Relaxed structures: amorphous SiO2/HfO2 with an oxide layer of 50% Ca and 50% Gd

Each slab has the added oxide between SiO2 below and HfO2 above. Learned potentials melted, quenched and relaxed it. DFT then relaxed only its middle, for up to 12 steps.

A slab (Ca4Gd4Hf24O106Si24), relaxed in r2SCAN:
162
Lattice="10.5 0 0 0 10.5 0 0 0 29" pbc="T T F"
O 1.272 0.677 5.344
O 3.287 2.171 5.311
O 3.533 9.895 5.255
O 3.229 7.18 5.604
O 9.991 2.781 5.698
O 2.45 4.68 5.822
Si 2.821 0.724 5.858
O 9.232 0.253 6.047
O 5.011 3.895 5.999
Si 0.002 1.269 6.105
O 7.404 2.807 6.154
Si 3.462 3.5 6.218
Si 3.416 8.642 6.286
Si 2.376 6.126 6.516
Si 8.826 3.444 6.626
O 8.62 5.064 6.725
O 0.836 6.633 6.678
Si 6.089 3.212 7.002
O 1.993 8.897 7.081
O 4.726 8.61 7.219
O 7.237 9.408 7.173
Si 8.752 9.887 7.347
O 6.768 6.92 7.418
O 3.221 0.674 7.464
O 9.786 8.64 7.519
Si 0.744 7.982 7.608
O 0.48 1.343 7.665
O 5.498 1.942 7.824
O 3.233 3.182 7.817
Si 7.53 5.58 7.84
Si 6.188 8.374 7.836
O 3.021 6.167 8.031
O 6.457 4.384 8.053
O 9.069 2.975 8.168
Si 3.953 1.817 8.366
O 8.807 0.345 8.666
Si 9.789 1.639 8.725
O 1.096 7.577 9.143
O 8.215 5.854 9.329
Si 2.546 6.856 9.415
O 6.195 8.583 9.442
O 3.608 7.98 9.836
O 3.666 1.623 9.902
O 10.371 1.707 10.189
Si 5.088 7.893 10.495
O 2.367 5.743 10.577
Si 8.769 5.902 10.847
O 10.277 5.293 10.892
O 5.535 6.447 10.87
Gd 1.819 1.226 11.018
Ca 7.667 9.633 11.323
O 8.899 7.485 11.395
Si 1.129 5.787 11.63
O 5.181 9.03 11.642
O 7.934 5.064 11.997
O 0.939 7.303 12.149
O 2.609 9.991 12.073
Ca 5.245 5.059 12.489
Si 10.031 8.019 12.59
O 10.249 9.588 12.601
Si 4.152 9.88 12.605
O 4.808 0.851 12.657
O 1.507 4.877 12.871
O 1.213 1.812 13.009
O 9.295 3.147 13.442
O 7.491 9.118 13.368
O 6.632 3.435 13.503
Si 8.056 4.208 13.459
O 3.624 3.88 13.885
O 9.565 7.368 14
O 3.896 9.138 14.016
Si 0.104 2.357 14.061
O 5.621 6.627 14.065
Gd 1.53 10.107 14.23
Gd 4.963 2.172 14.269
Si 2.167 4.422 14.3
Hf 7.437 7.421 14.309
O 8.169 5.316 14.636
O 10.204 1.061 14.929
O 0.937 3.51 14.907
Gd 3.92 7.346 15.317
Ca 8.149 10.478 15.318
O 2.29 5.598 15.408
O 5.782 0.569 15.547
O 3.152 0.91 15.47
O 1.838 8.467 15.719
Ca 10.21 5.842 15.78
O 7.383 8.433 15.932
Si 4.388 0.119 16.239
O 4.22 9.095 16.806
O 9.101 3.994 17.409
O 9.18 9.85 17.445
O 1.149 3.405 17.613
O 3.65 3.505 17.584
O 0.986 6.679 17.589
O 3.549 6.728 17.587
O 6.317 6.692 17.616
O 4.239 0.853 17.718
O 8.831 6.753 17.663
Hf 2.157 8.441 17.698
O 1.515 10.374 17.748
O 6.637 2.982 17.948
Hf 7.608 8.497 17.928
Hf 2.265 1.744 17.957
Hf 2.263 5.069 17.977
Hf 7.517 5.058 18.049
O 6.801 0.097 18.094
Si 7.089 1.587 18.709
Hf 10.113 3.42 19.041
Hf 10.246 10.238 19.045
Hf 4.904 6.801 19.113
O 0.575 1.615 19.22
Hf 4.817 3.313 19.203
Hf 10.149 6.812 19.212
O 0.784 8.513 19.28
O 6.045 8.519 19.315
Hf 4.952 10.199 19.256
O 8.542 1.702 19.438
O 5.936 5.008 19.386
O 0.751 5.07 19.452
O 3.502 8.682 19.487
O 3.444 5.115 19.625
O 8.765 8.552 19.648
O 3.263 1.815 19.681
O 8.658 5.106 19.68
O 5.879 1.571 19.817
O 4.562 3.367 21.266
O 9.815 3.362 21.282
O 4.563 6.869 21.262
O 9.814 6.864 21.283
O 4.561 10.37 21.265
O 9.813 10.36 21.28
O 2.037 3.367 21.464
O 7.288 3.37 21.471
O 2.034 6.867 21.459
O 7.291 6.872 21.471
O 2.034 10.364 21.461
O 7.287 10.373 21.472
Hf 3.154 1.616 21.747
Hf 3.153 5.119 21.746
Hf 3.153 8.617 21.744
Hf 8.405 1.62 21.766
Hf 8.405 5.12 21.767
Hf 8.405 8.622 21.765
Hf 0.574 3.363 22.861
Hf 5.815 3.371 22.854
Hf 0.573 6.865 22.861
Hf 5.815 6.871 22.851
Hf 0.572 10.363 22.859
Hf 5.813 10.372 22.854
O 4.524 1.623 23.222
O 9.782 1.614 23.235
O 4.522 5.124 23.221
O 9.777 5.112 23.24
O 4.522 8.621 23.218
O 9.778 8.62 23.238
O 1.724 1.613 23.279
O 6.965 1.623 23.289
O 1.72 5.118 23.279
O 6.962 5.122 23.284
O 1.722 8.611 23.279
O 6.962 8.623 23.285

A slab (Ca4Gd4Hf24O106Si24), relaxed in r2SCAN:
162
Lattice="10.5 0 0 0 10.5 0 0 0 29" pbc="T T F"
O 6.418 1.572 5.396
O 6.151 4.342 5.422
O 4.098 6.416 5.397
O 1.29 6.825 5.441
O 9.166 7.465 5.541
O 8.534 3.008 5.569
O 7.341 9.453 5.702
O 0.769 2.7 5.968
Si 6.956 3.012 5.965
O 10.021 4.987 6.03
Si 5.498 5.743 6.029
O 6.619 6.899 5.973
O 4.811 10.078 5.961
Si 2.75 7.057 6.136
Si 6.309 0.128 6.155
Si 10.364 6.546 6.171
Si 7.791 7.989 6.256
O 2.642 0.963 6.426
Si 9.867 3.431 6.376
O 2.774 8.665 6.367
Si 3.431 10.082 6.79
Si 2.055 2.389 6.924
O 3.116 3.634 6.944
O 5.06 5.32 7.535
O 2.64 6.227 7.53
O 6.863 2.955 7.598
O 6.517 0.387 7.74
O 10.346 6.828 7.782
Si 3.524 4.917 7.888
O 8.091 8.083 7.863
O 9.66 3.035 7.951
O 3.594 10.123 8.396
O 1.585 2.335 8.482
Si 6.589 1.735 8.625
Si 9.029 7.041 8.702
O 8.13 5.674 8.876
Si 2.383 0.808 9.171
O 7.993 1.574 9.431
O 3.343 4.514 9.423
Si 9.116 2.757 9.472
O 1.12 10.373 9.487
O 5.403 1.875 9.689
O 5.859 4.747 10.016
Si 7.408 5.111 10.191
O 9.753 7.183 10.165
O 8.312 3.824 10.402
O 10.334 2.462 10.476
O 3.137 1.156 10.585
Si 4.388 4.67 10.638
O 9.146 9.907 10.563
Si 0.17 10.084 10.798
Si 4.573 1.806 11.102
O 7.44 6.121 11.413
O 4.014 5.993 11.469
O 0.848 8.738 11.492
O 4.308 3.352 11.583
Si 0.08 7.31 11.55
Ca 7.643 0.086 11.986
O 0.574 0.681 11.98
O 1.311 6.274 11.987
Si 10.204 2.123 12.082
O 5.195 0.986 12.318
O 8.72 1.997 12.644
Si 2.897 6.444 12.572
O 7.052 8.43 12.639
Si 7.785 7.001 12.712
O 9.48 7.021 12.752
Ca 2.648 10.128 12.809
O 0.64 3.208 12.956
O 3.123 7.929 13.064
O 3.086 5.451 13.847
O 7.204 6.261 14.028
O 8.805 9.94 13.991
O 2.626 1.812 14.143
Ca 0.607 5.42 14.205
Si 1.19 2.456 14.352
O 0.053 1.329 14.469
O 1.132 9.403 14.463
O 4.278 9.767 14.583
Gd 5.287 5.26 14.659
Si 10.25 10.189 14.689
Gd 6.43 8.793 14.787
Gd 4.64 1.404 14.918
Ca 8.28 1.564 15.333
Gd 2.933 8.203 15.428
O 0.946 3.551 15.537
O 5.752 3.341 15.577
O 6.435 0.279 15.692
O 5.141 7.139 15.667
O 1.263 6.658 15.87
O 9.849 10.421 16.247
O 4.258 1.439 17.24
O 9.306 2.2 17.306
O 7.002 5.281 17.334
O 6.952 8.627 17.28
O 4.444 5.202 17.375
O 1.784 8.797 17.406
O 1.466 1.568 17.544
O 9.966 5.206 17.47
O 4.426 8.77 17.47
Hf 0.393 3.338 17.564
O 6.779 1.793 17.672
Hf 5.872 3.583 17.67
Hf 0.525 6.988 17.652
Hf 5.776 6.968 17.697
O 9.754 8.491 17.656
Hf 5.851 10.453 17.716
Hf 0.498 10.312 17.841
O 2.069 3.674 18.706
Hf 3.098 1.651 18.871
O 2.107 6.778 18.884
Hf 8.312 1.814 19.018
Hf 3.32 5.172 19.028
Hf 8.479 5.249 18.955
Hf 8.333 8.64 18.997
Hf 3.165 8.739 18.994
O 7.303 10.4 19.133
O 7.292 3.607 19.221
O 7.269 6.94 19.179
O 4.558 3.391 19.344
O 2.07 10.42 19.307
O 9.777 0.051 19.399
O 9.849 3.43 19.441
O 4.593 6.96 19.407
O 4.568 10.489 19.409
O 9.812 6.853 19.497
O 3.42 1.701 21.074
O 8.669 1.701 21.077
O 3.42 5.203 21.075
O 8.669 5.202 21.077
O 3.42 8.701 21.074
O 8.67 8.7 21.076
O 0.697 1.698 21.277
O 5.949 1.7 21.272
O 0.697 5.198 21.275
O 5.949 5.199 21.271
O 0.698 8.699 21.274
O 5.948 8.701 21.271
Hf 10.085 3.448 21.563
Hf 4.837 3.451 21.558
Hf 10.085 6.948 21.562
Hf 4.836 6.95 21.557
Hf 10.087 10.447 21.561
Hf 4.837 10.451 21.559
Hf 2.173 1.698 22.662
Hf 7.422 1.699 22.662
Hf 2.173 5.197 22.662
Hf 7.423 5.199 22.662
Hf 2.174 8.697 22.661
Hf 7.421 8.7 22.661
O 3.468 3.45 23.03
O 8.718 3.451 23.035
O 3.469 6.95 23.033
O 8.719 6.95 23.036
O 3.47 10.45 23.031
O 8.719 10.449 23.034
O 1.028 3.448 23.09
O 6.277 3.451 23.085
O 1.029 6.948 23.087
O 6.278 6.951 23.083
O 1.028 10.447 23.087
O 6.277 10.451 23.084

A slab (Ca4Gd4Hf24O106Si24), relaxed in r2SCAN:
162
Lattice="10.5 0 0 0 10.5 0 0 0 29" pbc="T T F"
O 5.259 4.156 5.326
O 2.559 4.74 5.256
O 4.433 6.752 5.27
O 10.474 4.151 5.593
Si 4.066 5.213 5.704
O 2.59 8.597 5.703
O 5.955 1.586 5.811
O 5.133 9.379 5.766
O 7.864 3.404 6.004
O 10.284 9.016 5.981
Si 4.122 8.143 6.109
Si 6.244 3.152 6.19
Si 1.242 4.993 6.208
O 0.971 6.608 6.239
O 7.634 10.082 6.267
Si 6.064 0.06 6.424
Si 1.165 8.214 6.41
Si 9.262 3.897 6.668
Si 8.955 9.348 6.906
O 3.843 5.244 7.303
O 9.126 5.378 7.31
O 8.441 7.936 7.48
O 5.896 3.523 7.736
O 4.256 7.725 7.707
O 1.379 4.453 7.759
O 5.434 0.229 7.924
O 9.848 2.943 7.882
O 1.408 8.662 7.943
O 6.817 6.023 8.084
O 9.446 10.3 8.12
Si 8.358 6.497 8.16
Si 3.867 6.323 8.497
Si 6.134 4.733 8.797
Si 0.545 3.571 8.857
O 2.595 6.716 9.392
Si 1.78 8.184 9.408
Si 5.891 0.17 9.475
Si 8.81 0.304 9.544
O 4.822 5.479 9.533
O 7.38 10.046 9.576
O 1.367 2.414 9.652
O 8.686 6.372 9.739
O 5.855 1.707 9.961
O 8.446 1.858 9.984
O 6.967 4.064 10
O 0.071 4.643 10.018
O 0.459 7.87 10.227
O 2.582 9.306 10.16
O 5.029 9.74 10.431
Si 7.084 2.545 10.63
O 9.86 10.314 10.628
Si 9.5 5.547 10.873
O 3.248 1.014 11.205
Si 1.995 2.072 11.164
Si 3.632 9.925 11.233
Ca 3.195 5.479 11.492
O 2.683 3.383 11.764
O 8.827 4.491 11.942
Si 0.59 7.747 11.858
O 9.897 6.658 12.011
O 0.84 1.365 12.09
Si 10.284 0.111 12.164
O 6.79 2.514 12.199
O 1.961 7.069 12.28
O 0.492 9.188 12.597
O 3.684 9.241 12.639
O 9.067 0.348 13.138
Ca 4.526 2.781 13.108
Si 9.263 4.49 13.516
O 4.202 5.833 13.472
O 0.408 4.679 13.773
Gd 7.499 1.427 14.067
Gd 3.162 7.721 14.116
O 5.291 1.033 14.173
O 8.656 3.264 14.342
O 8.946 5.841 14.486
O 3.197 3.884 14.902
Si 4.325 5.072 14.944
Si 0.1 5.911 14.895
O 0.908 7.293 14.932
O 5.748 4.332 15.005
O 3.686 9.393 15.57
Hf 4.812 0.463 15.966
O 3.912 6.283 15.998
Ca 7.611 4.234 16.103
Ca 1.554 9.717 16.139
Gd 1.604 3.259 16.218
O 0.396 1.275 16.318
O 0.168 5.109 16.303
O 6.857 1.293 16.352
O 3.276 1.536 16.565
O 2.243 5.011 17.933
O 1.873 7.759 17.881
O 8.345 5.188 18.039
O 5.388 7.824 18.039
O 5.143 0.013 18.068
Gd 0.003 6.487 18.11
Hf 3.645 6.589 18.089
O 8.623 7.75 18.1
O 8.714 10.468 18.137
Hf 10.421 1.108 18.214
O 5.384 5.285 18.179
O 1.769 10.44 18.246
O 5.197 2.459 18.27
Hf 7.014 1.322 18.404
O 8.99 2.541 18.383
O 1.454 2.527 18.539
Hf 3.429 1.376 18.633
Hf 6.958 6.692 18.602
Hf 5.245 9.169 19.641
Hf 5.255 3.934 19.661
Hf 8.596 4.049 19.66
Hf 1.96 4.121 19.692
O 3.556 8.004 19.744
Hf 1.792 9.021 19.66
Hf 8.789 9.134 19.658
O 0.042 8.035 19.83
O 7.003 2.838 19.855
O 0.022 4.976 19.929
O 3.501 2.842 20.021
O 6.947 0.082 20.061
O 10.459 0.114 20.12
O 3.553 5.391 20.095
O 6.989 8.068 20.053
O 3.549 0.031 20.154
O 7.013 5.354 20.192
O 1.759 4.163 21.78
O 5.261 4.163 21.78
O 8.762 4.163 21.779
O 1.761 9.412 21.782
O 5.259 9.412 21.782
O 8.763 9.412 21.782
O 1.761 1.437 21.974
O 5.261 1.438 21.976
O 8.758 1.438 21.974
O 1.76 6.689 21.972
O 5.261 6.689 21.975
O 8.76 6.689 21.974
Hf 0.009 0.323 22.264
Hf 3.51 0.323 22.265
Hf 7.009 0.323 22.265
Hf 0.009 5.573 22.262
Hf 3.51 5.574 22.262
Hf 7.01 5.574 22.263
Hf 1.761 2.909 23.363
Hf 5.261 2.91 23.363
Hf 8.76 2.91 23.363
Hf 1.761 8.159 23.364
Hf 5.261 8.159 23.365
Hf 8.762 8.159 23.365
O 0.009 4.204 23.737
O 3.509 4.203 23.737
O 7.012 4.203 23.736
O 0.011 9.454 23.739
O 3.51 9.453 23.74
O 7.01 9.452 23.739
O 0.01 1.762 23.786
O 3.51 1.762 23.789
O 7.01 1.761 23.792
O 0.011 7.011 23.788
O 3.509 7.011 23.788
O 7.011 7.011 23.79

A slab (Ca4Gd4Hf24O106Si24), relaxed in r2SCAN:
162
Lattice="10.5 0 0 0 10.5 0 0 0 29" pbc="T T F"
O 8.712 0.802 5.327
O 0.924 1.578 5.442
O 3.571 0.845 5.495
O 3.072 6.178 5.483
O 9.361 3.34 5.57
O 2.744 3.464 5.583
O 6.132 10.405 5.726
O 8.337 8.736 5.769
Si 9.87 1.815 5.907
O 0.664 5.128 5.891
Si 2.43 1.911 6.011
O 8.807 6.131 5.979
O 4.128 8.732 5.953
Si 2.249 4.91 6.132
Si 7.721 10.218 6.071
Si 9.651 4.77 6.313
Si 4.583 10.281 6.252
Si 3.612 7.319 6.54
Si 8.448 7.494 6.809
O 4.711 6.505 7.418
O 9.931 1.533 7.511
O 7.008 7.413 7.503
O 2.352 7.602 7.549
O 2.51 1.845 7.639
O 7.852 10.403 7.684
O 2.392 4.998 7.757
O 4.439 0.126 7.855
O 9.295 4.494 7.886
O 9.434 7.773 8.087
O 7.606 2.42 8.18
O 6.715 4.896 8.268
Si 6.062 6.389 8.278
Si 8.604 1.15 8.364
Si 7.96 3.932 8.638
Si 2.115 6.365 8.588
Si 3.667 1.329 8.657
O 4.771 2.489 9.033
O 0.652 6.379 9.257
Si 9.983 7.443 9.542
O 9.15 0.827 9.848
O 5.821 6.864 9.789
O 3.028 6.608 9.908
O 10.492 8.899 10
O 3.374 0.607 10.091
O 8.233 3.844 10.232
Si 4.465 3.207 10.521
O 2.895 3.533 10.738
O 8.99 6.828 10.653
O 0.317 3.877 10.775
O 5.337 4.519 10.839
Si 9.721 10.075 10.8
Si 5.562 6.099 11.183
Si 9.341 3.733 11.432
Si 4.248 0.508 11.504
Si 2.797 6.852 11.509
O 4.893 2.062 11.626
O 8.414 9.668 11.569
O 0.526 0.069 11.713
Si 1.654 4.025 11.685
O 5.52 10.119 11.836
O 2.125 8.269 11.935
Ca 7.31 1.136 12.012
O 4.334 6.735 12.034
O 1.917 5.609 12.083
O 6.85 6.332 12.108
Si 8.494 6.449 12.172
O 9.136 2.409 12.297
O 9.074 4.961 12.469
Si 1.722 9.735 12.546
O 3.057 0.202 12.574
O 1.419 3.244 13.068
Ca 7.008 8.92 13.271
O 8.739 7.411 13.396
Gd 10.427 1.322 13.846
O 8.239 0.308 13.984
O 1.193 9.864 14.043
Gd 1.555 4.346 15.098
O 2.882 6.043 15.311
Ca 2.794 0.105 15.533
O 1.524 2.026 15.532
O 6.662 9.132 15.62
O 9.481 1.92 15.729
Ca 8.655 7.169 15.656
O 3.848 8.603 15.733
O 10.173 5.24 15.852
Hf 8.073 0.234 15.966
O 6.799 1.838 15.957
Gd 8.047 3.734 15.975
O 9.532 9.192 16.136
O 6.88 5.715 16.25
Si 3.075 7.282 16.282
O 1.73 7.568 17.215
Hf 5.476 8.964 17.216
Hf 0.522 1.962 17.305
O 1.473 0.05 17.401
O 1.544 3.911 17.36
O 4.157 0.11 17.536
O 4.173 7.003 17.547
O 4.304 3.925 17.719
O 9.509 0.499 17.825
O 9.5 3.614 17.816
O 6.872 3.736 17.789
O 9.609 7.135 17.841
Hf 0.081 9.085 17.834
Gd 5.54 1.938 17.882
Hf 0.148 5.335 17.924
Hf 5.743 5.483 17.92
O 6.871 10.359 17.912
O 6.62 7.617 18.229
O 1.748 1.998 18.987
Hf 2.916 3.784 19.135
Hf 2.836 0.189 19.165
O 1.711 5.597 19.218
Hf 8.205 7.1 19.324
Hf 2.894 7.303 19.305
Hf 8.23 0.442 19.364
Hf 8.139 3.636 19.369
O 1.6 8.96 19.407
O 7.018 5.455 19.496
O 6.961 1.968 19.561
O 9.186 9.009 19.602
O 4.102 1.954 19.716
O 9.5 5.421 19.713
O 4.215 5.563 19.741
O 4.18 8.952 19.656
O 9.451 2.018 19.852
O 3.012 0.241 21.39
O 8.265 0.236 21.389
O 3.013 3.729 21.381
O 8.267 3.747 21.381
O 3.018 7.218 21.387
O 8.27 7.246 21.379
O 0.291 0.237 21.595
O 5.537 0.239 21.584
O 0.29 3.74 21.583
O 5.542 3.738 21.569
O 0.297 7.241 21.579
O 5.543 7.234 21.57
Hf 4.421 1.989 21.871
Hf 9.678 1.99 21.873
Hf 4.422 5.484 21.865
Hf 9.678 5.492 21.866
Hf 4.429 8.983 21.868
Hf 9.678 8.987 21.878
Hf 1.762 0.236 22.979
Hf 7.009 0.239 22.969
Hf 1.762 3.736 22.97
Hf 7.006 3.742 22.961
Hf 1.761 7.232 22.972
Hf 7.011 7.237 22.961
O 3.052 1.989 23.347
O 8.298 1.996 23.335
O 3.051 5.475 23.341
O 8.298 5.496 23.332
O 3.053 8.979 23.335
O 8.301 8.989 23.345
O 0.611 1.99 23.403
O 5.859 1.995 23.394
O 0.608 5.49 23.399
O 5.857 5.489 23.39
O 0.613 8.982 23.409
O 5.862 8.985 23.393

A slab (Ca4Gd4Hf24O106Si24), relaxed in r2SCAN:
162
Lattice="10.5 0 0 0 10.5 0 0 0 29" pbc="T T F"
O 4.519 5.859 5.235
O 4.384 8.617 5.337
O 6.736 7.377 5.374
O 4.951 3.143 5.57
O 8.844 5.83 5.712
O 5.227 0.574 5.772
Si 5.155 7.275 5.758
O 8.979 3.137 5.911
O 2.621 10.382 6.024
O 0.638 4.596 6.169
Si 4.517 4.554 6.226
Si 4.161 9.939 6.243
Si 8.043 7.101 6.309
O 8.569 0.456 6.417
Si 9.541 4.578 6.428
O 9.036 8.365 6.371
O 1.422 2.11 6.479
Si 5.426 1.963 6.587
Si 8.461 1.982 6.933
O 3.075 4.313 6.919
Si 1.624 3.633 7.033
Si 1.598 0.597 7.059
O 6.899 2.22 7.152
Si 9.264 9.726 7.207
O 5.689 4.797 7.333
O 0.322 10.137 7.252
O 5.017 7.252 7.384
O 7.51 6.721 7.806
O 4.508 1.939 7.94
O 4.37 9.854 7.883
O 9.303 4.631 8.061
Si 6.006 6.187 8.105
O 9.339 2.092 8.314
O 2.257 0.732 8.538
O 1.1 3.578 8.586
Si 3.866 0.668 8.724
O 8.564 9.489 8.675
Si 10.008 3.449 8.946
O 5.705 6.066 9.69
O 6.959 3.676 10.11
O 4.413 0.563 10.236
Si 8.411 10.056 10.227
O 7.866 1.138 10.28
O 9.541 3.291 10.497
O 2.087 5.459 10.661
Si 8.01 2.641 10.817
Si 6.06 4.853 10.809
O 7.177 9.181 10.789
Gd 5.21 8.658 10.904
O 9.809 9.979 10.975
O 2.188 1.116 11.38
O 4.764 4.3 11.527
Gd 2.593 3.503 11.615
Si 3.711 0.757 11.826
O 7.066 5.633 11.819
Si 2.236 6.267 12.017
O 3.698 7.094 12.099
O 4.146 9.816 12.347
O 7.695 2.694 12.417
O 1.007 7.318 12.389
Gd 0.462 0.267 12.586
O 4.069 2.03 12.774
O 8.811 7.382 12.834
O 6.026 7.66 12.993
Si 7.371 6.633 13.06
O 0.929 2.683 13.217
O 2.296 5.116 13.184
O 10.094 5.176 13.252
Si 10.278 6.827 13.339
Si 4.545 7.103 13.549
O 9.147 0.778 13.64
Si 8.222 2.03 13.846
Ca 5.428 3.699 13.914
Si 0.074 3.796 14.014
O 1.95 10.253 14.222
O 4.646 5.755 14.33
O 7.38 5.822 14.437
O 9.081 3.26 14.525
O 3.725 8.111 14.49
O 6.88 1.868 14.758
O 0.026 7.137 14.908
Ca 2.589 1.897 15.001
Si 3.164 9.538 15.006
O 4.372 0.158 15.111
O 0.679 4.189 15.466
Ca 2.651 5.5 15.54
Gd 9.072 5.614 15.732
O 3.975 3.407 15.751
Hf 6.1 0.439 16.007
O 7.377 9.49 16.124
O 2.759 9.213 16.532
O 2.398 1.78 17.493
O 9.032 7.089 17.515
O 5.802 1.819 17.561
O 2.291 4.46 17.614
O 8.837 4.478 17.575
O 5.385 9.806 17.636
O 8.763 1.855 17.679
Ca 0.342 3.176 17.665
O 5.727 4.437 17.695
O 2.114 7.051 17.673
Hf 3.911 3.313 17.767
O 5.54 7.34 17.818
Hf 0.388 8.242 17.892
Hf 7.341 8.572 17.926
Hf 3.776 8.527 18.14
Hf 7.324 3.271 18.179
O 9.373 9.55 18.156
O 1.515 9.56 18.73
Hf 8.987 0.687 19.225
Hf 2.206 0.803 19.246
Hf 2.135 5.707 19.222
Hf 9.072 5.811 19.244
Hf 5.614 5.857 19.232
Hf 5.534 0.614 19.278
O 7.241 9.996 19.346
O 3.923 4.71 19.428
O 0.314 4.774 19.353
O 3.847 9.994 19.527
O 0.339 1.658 19.616
O 3.942 2.038 19.631
O 7.362 4.693 19.628
O 7.406 7.241 19.644
O 0.233 7.298 19.621
O 3.78 7.212 19.717
O 7.274 1.986 19.769
O 2.092 6.085 21.343
O 5.585 6.08 21.347
O 9.084 6.082 21.344
O 2.095 0.829 21.367
O 5.588 0.827 21.369
O 9.082 0.827 21.369
O 2.094 8.612 21.541
O 5.597 8.61 21.544
O 9.092 8.61 21.542
O 2.092 3.355 21.553
O 5.587 3.353 21.563
O 9.088 3.352 21.558
Hf 0.342 7.495 21.821
Hf 3.844 7.493 21.823
Hf 7.342 7.492 21.825
Hf 0.34 2.241 21.85
Hf 3.839 2.237 21.855
Hf 7.337 2.239 21.856
Hf 2.091 4.833 22.932
Hf 5.588 4.833 22.939
Hf 9.089 4.833 22.934
Hf 2.095 10.071 22.945
Hf 5.594 10.071 22.948
Hf 9.092 10.071 22.947
O 0.341 0.866 23.32
O 3.841 0.865 23.329
O 7.337 0.867 23.33
O 0.339 6.125 23.293
O 3.837 6.125 23.3
O 7.337 6.126 23.302
O 0.342 3.686 23.368
O 3.836 3.683 23.375
O 7.339 3.686 23.373
O 0.344 8.923 23.359
O 3.845 8.921 23.359
O 7.346 8.922 23.364

A slab (Ca4Gd4Hf24O106Si24), relaxed in r2SCAN:
162
Lattice="10.5 0 0 0 10.5 0 0 0 29" pbc="T T F"
O 7.79 6.24 5.288
O 4.939 6.402 5.339
O 10.41 6.859 5.278
O 6.233 4.165 5.513
O 9.533 4.225 5.618
O 0.733 9.463 5.649
O 2.525 7.428 5.662
O 2.498 0.951 5.828
Si 6.339 5.727 5.843
O 10.414 1.648 5.934
O 7.831 2.153 5.91
Si 9.263 5.832 5.87
Si 0.988 7.881 5.998
O 5.089 1.95 6.072
Si 1.001 0.464 6.276
Si 9.294 2.764 6.344
Si 6.422 2.822 6.38
Si 3.802 6.824 6.455
Si 3.625 1.691 6.739
O 2.949 3.075 7.226
O 6.349 5.993 7.449
O 4.55 7.909 7.42
O 3.467 5.588 7.488
O 9.305 6.053 7.494
O 0.857 7.606 7.6
O 1.061 4.887 7.837
O 0.977 0.293 7.881
O 7.126 8.416 7.924
O 3.947 0.714 7.973
O 9.174 3.035 7.967
O 6.599 3.22 7.967
Si 2.572 4.368 8.1
Si 0.24 6.236 8.23
Si 5.906 7.375 8.155
O 9.079 9.995 8.613
O 6.504 0.295 8.718
Si 7.905 3.385 8.944
Si 7.565 9.588 8.943
Si 4.941 0.512 9.188
Si 0.096 10.408 9.194
O 2.911 4.249 9.64
O 5.74 7.071 9.735
O 8.114 4.779 9.802
O 0.157 6.386 9.812
O 0.92 9.207 9.951
O 4.547 9.662 9.99
O 4.596 1.762 10.138
O 7.604 2.35 10.209
O 0.013 1.054 10.33
O 7.518 8.909 10.455
Si 6.528 7.711 10.992
O 0.952 3.195 11.069
Si 2.256 4.093 11.105
Si 8.216 5.156 11.385
Si 0.439 6.265 11.394
Si 1.305 9.018 11.519
Si 4.347 9.43 11.58
Si 0.798 1.636 11.728
Si 4.098 1.896 11.694
O 1.855 5.551 11.695
O 7.339 6.503 11.729
O 2.479 1.345 11.828
Si 7.165 2.396 11.78
O 2.885 8.79 11.812
O 3.498 3.529 11.983
O 9.676 5.458 11.985
O 5.495 8.374 12.035
O 0.489 7.72 12.056
O 5.603 2.6 12.206
O 7.698 3.911 12.31
O 4.574 0.336 12.377
O 0.74 10.226 12.4
O 7.786 1.272 12.72
O 10.38 1.926 13.034
Gd 9.345 10.326 13.514
Gd 4.875 4.435 13.683
O 5.162 6.536 14.139
Ca 3.282 0.413 14.417
Gd 8.442 2.728 14.615
O 4.036 2.72 14.772
O 9.181 8.57 14.838
Ca 7.415 7.103 14.896
O 6.502 3.796 14.99
O 9.678 0.821 15.477
O 6.175 8.838 15.466
O 3.251 8.932 15.628
O 7.047 1.288 15.82
O 9.977 3.627 15.809
Hf 4.557 7.406 15.798
O 1.91 0.723 16.14
Hf 5.425 2.482 16.142
O 3.304 5.865 16.272
O 4.56 0.642 16.369
Hf 0.507 2.062 16.464
O 6.159 6.376 16.702
Gd 9.946 9.302 16.721
Hf 6.354 10.173 16.883
Hf 3.064 10.086 17.399
O 1.579 3.458 17.636
O 4.748 3.646 17.71
O 7.939 4.133 17.774
Ca 10.031 5.003 17.831
O 4.798 8.892 17.769
O 1.408 9.003 17.772
O 8.034 9.508 17.819
Hf 2.986 4.986 17.968
O 9.631 7.302 18.125
O 10.469 1.418 18.25
Hf 6.356 5.135 18.251
O 6.07 1.32 18.403
O 1.509 6.068 18.718
O 3.054 1.152 18.905
O 4.414 6.031 18.92
Ca 8.219 2.365 19.203
Hf 4.743 2.364 19.429
Hf 1.317 2.461 19.438
O 6.887 6.687 19.369
Hf 1.17 7.879 19.375
Hf 8.267 8.164 19.37
Hf 4.962 7.841 19.498
O 3.028 3.649 19.856
O 10.225 3.632 19.858
O 6.292 3.694 19.902
O 3.052 8.657 19.852
O 10.053 8.986 19.985
O 6.499 9.103 19.974
O 1.295 2.479 21.543
O 4.793 2.478 21.542
O 8.293 2.479 21.544
O 1.292 7.729 21.544
O 4.794 7.729 21.546
O 8.293 7.729 21.546
O 1.297 5.004 21.736
O 4.793 5.004 21.739
O 8.294 5.002 21.742
O 1.295 10.254 21.739
O 4.796 10.253 21.738
O 8.293 10.253 21.743
Hf 3.045 3.89 22.027
Hf 6.543 3.89 22.027
Hf 10.045 3.89 22.027
Hf 3.044 9.141 22.028
Hf 6.544 9.14 22.032
Hf 10.044 9.139 22.03
Hf 1.295 1.226 23.126
Hf 4.795 1.225 23.126
Hf 8.294 1.225 23.128
Hf 1.296 6.474 23.126
Hf 4.794 6.475 23.128
Hf 8.295 6.474 23.128
O 3.044 2.518 23.499
O 6.54 2.517 23.498
O 10.045 2.516 23.497
O 3.04 7.768 23.498
O 6.544 7.767 23.503
O 10.044 7.764 23.501
O 3.046 0.078 23.552
O 6.543 0.077 23.557
O 10.045 0.077 23.553
O 3.045 5.327 23.555
O 6.543 5.328 23.552
O 10.047 5.325 23.552
